Relaxed crystal structures

MgNiIn4 (I4/mcm), relaxed in r2SCAN+rVV10:
{"group": "I4/mcm", "cell": {"a": 6.745, "c": 11}, "sites": [["Mg", "4c", 0, 0, 0], ["Ni", "4a", 0, 0, 0.25], ["In", "16l", 0.1591, 0.6591, 0.1417]]}

CaNiIn4 (Cmcm), relaxed in r2SCAN+rVV10:
{"group": "Cmcm", "cell": {"a": 4.378, "b": 16.584, "c": 7.27}, "sites": [["Ca", "4c", 0, 0.3754, 0.25], ["Ni", "4c", 0, 0.7264, 0.25], ["In", "4a", 0, 0, 0], ["In", "4c", 0, 0.5725, 0.25], ["In", "8f", 0, 0.1876, 0.0481]]}

CaNiIn4 (Cmcm), relaxed in PBEsol:
{"group": "Cmcm", "cell": {"a": 4.366, "b": 16.553, "c": 7.25}, "sites": [["Ca", "4c", 0, 0.3751, 0.25], ["Ni", "4c", 0, 0.7262, 0.25], ["In", "4a", 0, 0, 0], ["In", "4c", 0, 0.5721, 0.25], ["In", "8f", 0, 0.1874, 0.0477]]}

Hf2NbIn (P4/mmm), relaxed in r2SCAN+rVV10:
{"group": "P4/mmm", "cell": {"a": 3.506, "c": 6.715}, "sites": [["Hf", "2g", 0, 0, 0.2318], ["Nb", "1c", 0.5, 0.5, 0], ["In", "1d", 0.5, 0.5, 0.5]]}

Hf2NbIn (Cmcm), relaxed in r2SCAN+rVV10:
{"group": "Cmcm", "cell": {"a": 6.474, "b": 10.118, "c": 4.98}, "sites": [["In", "4c", 0, 0.1582, 0.25], ["Nb", "4c", 0, 0.6367, 0.25], ["Hf", "8g", 0.2479, 0.8995, 0.25]]}

MgNiIn4 (Cmcm), relaxed in r2SCAN+rVV10:
{"group": "Cmcm", "cell": {"a": 4.173, "b": 15.482, "c": 7.868}, "sites": [["Mg", "4c", 0, 0.3627, 0.25], ["Ni", "4c", 0, 0.7384, 0.25], ["In", "4a", 0, 0, 0], ["In", "4c", 0, 0.5666, 0.25], ["In", "8f", 0, 0.1866, 0.0518]]}

MgNiIn4 (P4/mmm), relaxed in r2SCAN+rVV10:
{"group": "P4/mmm", "cell": {"a": 4.389, "c": 7.141}, "sites": [["Ni", "1a", 0, 0, 0], ["Mg", "1d", 0.5, 0.5, 0.5], ["In", "4i", 0, 0.5, 0.211]]}
